Relaxed point defects in TiPt3 (Pm-3m)

Each is one defect in a periodic cell, named by the atoms that it adds and removes. Nearby atoms may have rearranged, and its site needn't be the most stable one. Unless it was free, the lattice is the bulk crystal's, which may come from another functional.

One Ti vacancy (Pt36Ti11), relaxed in r2SCAN:
47
Lattice="3.9208 7.8417 3.9208 3.9208 3.9208 -7.8417 -7.8417 3.9208 3.9208" pbc="T T T"
Pt 1.952 3.921 -5.873
Pt 3.92 5.888 -5.874
Ti 3.951 7.842 -3.951
Pt 1.96 1.96 -3.921
Ti 0.001 3.921 -3.922
Pt -1.952 5.873 -3.921
Pt 1.957 5.884 -3.92
Ti -0.037 7.843 -3.92
Pt 5.874 9.796 -3.92
Pt 0 1.969 -1.969
Pt -1.96 3.921 -1.96
Pt 1.964 3.921 -1.964
Pt -3.921 5.873 -1.952
Pt 0 5.879 -1.958
Pt 3.921 5.881 -1.96
Pt -1.955 7.841 -1.955
Pt 1.96 7.842 -1.96
Pt 0.001 9.803 -1.959
Pt 3.92 9.8 -1.957
Pt 1.964 11.762 -1.964
Pt -1.969 1.969 0
Ti -3.922 3.921 0.001
Ti -0.003 3.878 -0.003
Pt -1.958 5.879 0
Pt 1.959 5.88 -0.001
Ti -3.92 7.843 -0.037
Ti 0 7.842 0
Ti 3.92 7.84 0.037
Pt -1.959 9.803 0.001
Pt 1.958 9.804 0
Ti 0.003 11.805 0.003
Pt -3.921 1.96 1.96
Pt -5.873 3.921 1.952
Pt -1.964 3.921 1.964
Pt 1.96 3.921 1.96
Pt -3.92 5.884 1.957
Pt -0.001 5.88 1.959
Pt -1.96 7.842 1.96
Pt 1.955 7.842 1.955
Pt 0 9.804 1.958
Pt -1.964 11.762 1.964
Pt -5.874 5.888 3.92
Pt -1.96 5.881 3.921
Ti 0.037 7.84 3.92
Pt -1.957 9.8 3.92
Ti -3.951 7.842 3.951
Pt -3.92 9.796 5.874

One Pt vacancy (Pt35Ti12), relaxed in r2SCAN:
47
Lattice="3.9208 7.8417 3.9208 3.9208 3.9208 -7.8417 -7.8417 3.9208 3.9208" pbc="T T T"
Ti 3.92 3.979 -7.779
Pt 2.009 3.941 -5.881
Pt 0.038 5.876 -5.888
Pt 5.833 7.821 -5.881
Ti 3.921 7.784 -3.984
Pt -1.94 5.884 -3.919
Pt 2.003 5.88 -3.943
Ti 0 7.842 -3.921
Pt 5.881 9.802 -3.921
Pt 1.96 3.921 -1.96
Pt -3.918 5.899 -1.961
Pt 3.919 5.886 -1.976
Pt 1.935 7.837 -1.965
Pt -2.004 7.864 -1.962
Pt -0.038 9.807 -1.953
Pt 3.914 9.785 -1.975
Pt 1.96 11.763 -1.96
Pt 0.002 1.955 -1.945
Pt 0 5.864 -1.945
Ti -3.922 7.901 -0.059
Pt -1.899 1.96 0.029
Ti -3.924 3.928 -0.004
Pt -1.96 5.881 0
Pt 1.973 5.878 0.003
Ti 0.003 7.835 0.004
Ti 3.921 7.842 0
Pt -2.022 9.803 -0.029
Pt 1.959 9.799 -0.001
Pt 5.869 9.806 -0.003
Ti 0.003 11.772 0.009
Ti 3.92 11.757 -0.001
Ti 0.002 3.862 0.059
Pt -3.92 5.899 1.945
Pt -5.856 3.925 1.965
Pt -1.916 3.899 1.962
Pt -0.003 5.863 1.961
Pt -1.952 7.844 1.953
Pt 1.951 7.842 1.969
Pt 0 9.802 1.96
Pt -1.951 11.763 1.952
Pt 1.952 11.76 1.967
Pt -5.924 5.883 3.943
Pt -1.981 5.878 3.919
Ti -3.92 7.848 3.922
Ti -0.003 7.832 3.912
Pt -1.959 9.805 3.921
Pt -3.914 9.819 5.896
